Relaxed structures: bilayer AgAlP2Se6

The layers stand free in vacuum.

The bilayer (2 Ag, 2 Al, 4 P and 12 Se atoms), relaxed in r2SCAN+rVV10:
20
Lattice="6.3432 0 0 -3.1716 5.4965 0 0 0 25.92" pbc="T T F"
Se 4.229 0.2 7.874
Se 1.234 1.725 7.874
Se 4.051 3.56 7.873
P 3.172 5.492 8.466
Al 3.172 1.834 9.565
Ag 0.009 3.664 9.59
P -0.001 0.001 10.687
Se 2.117 0.214 11.271
Se 5.104 1.735 11.263
Se 2.304 3.56 11.287
Se -0.082 0.214 14.649
Se -0.269 3.56 14.633
Se 3.274 1.735 14.657
P 2.036 0.001 15.233
Ag 2.027 3.664 16.33
Al 5.206 1.834 16.355
P -1.136 5.492 17.454
Se 4.15 0.2 18.046
Se 0.801 1.725 18.046
Se -2.015 3.56 18.047

One layer alone (1 Ag, 1 Al, 2 P and 6 Se atoms), relaxed in r2SCAN+rVV10:
10
Lattice="6.3432 0 0 -3.1716 5.4965 0 0 0 25.92" pbc="T T F"
Se -0.081 0.211 14.646
Se 3.272 1.726 14.646
Se -0.263 3.56 14.646
P 2.034 0 15.236
Al 5.205 1.832 16.347
Ag 2.031 3.664 16.337
P 2.034 0 17.456
Se 4.148 0.208 18.045
Se 0.797 1.727 18.046
Se -2.015 3.561 18.045
